Computed properties of Sr2PH (P3m1)

The formula and the starting structure were drawn at random, so another structure may well be more stable.

How was it computed?
The geometry is from PBEsol (GPAW, 550 eV cutoff) under symmetry constraints. Single-point runs followed with the hybrid HSE06 (VASP) and rSCAN (Quantum ESPRESSO). Values from the machine-learned potential PET-OMat-S follow a separate relaxation.

Computing times, on virtual CPUs of a shared server
Method | k-points | One run
PBEsol (GPAW) | 10×10×6 | 3.3 min on 2 CPUs
rSCAN (Quantum ESPRESSO) | 10×10×6 | not given
HSE06 (VASP) | 6×6×3 | not given
PET-OMat-S | n/a | under 1 s on 1 CPU
One run is the wall time to compute the 4-atom cell from scratch, at fixed geometry with those k-points, plus any analysis of its bands, orbitals and charges, which differs between methods.

The formation energy's elemental references include orthorhombic P. In PBEsol, the conduction edge lies off the points of symmetry and was only roughly located, which at times puts the electron mass 10% or more off.

Where are the atoms?
The crystal is trigonal (P3m1). Its primitive cell in POSCAR format:
Sr2PH
1.0
4.402 0 0
-2.201 3.8123 0
0 0 6.8431
H P Sr
1 1 2
Direct
0 0 0.0255
0.3333 0.6667 0.4526
0.6667 0.3333 0.2111
0 0 0.6594

What does the calculation predict?
Property | Method and value
Band gap (eV) | PBEsol gives 1.50, HSE06 gives 2.26, rSCAN gives 1.75
Formation energy (eV/atom) | PBEsol gives −0.793, PET-OMat-S gives −0.807
Volume per atom (Å³) | PBEsol gives 28.71, PET-OMat-S gives 29.93
Bulk modulus (GPa) | PET-OMat-S gives 25
Harmonic-mean electron mass (m_e) | PBEsol gives 1.418, rSCAN gives 1.387
Highest TO phonon at Γ (cm⁻¹) | PET-OMat-S gives 736

In PBEsol the gap is nearly direct; the valence edge is mainly P p and Sr d; the conduction edge is mainly Sr d.

What is known of its stability?
At 0 K, local-orbital vdW-DF-cx in the program SIESTA finds no imaginary vibration at the zone centre.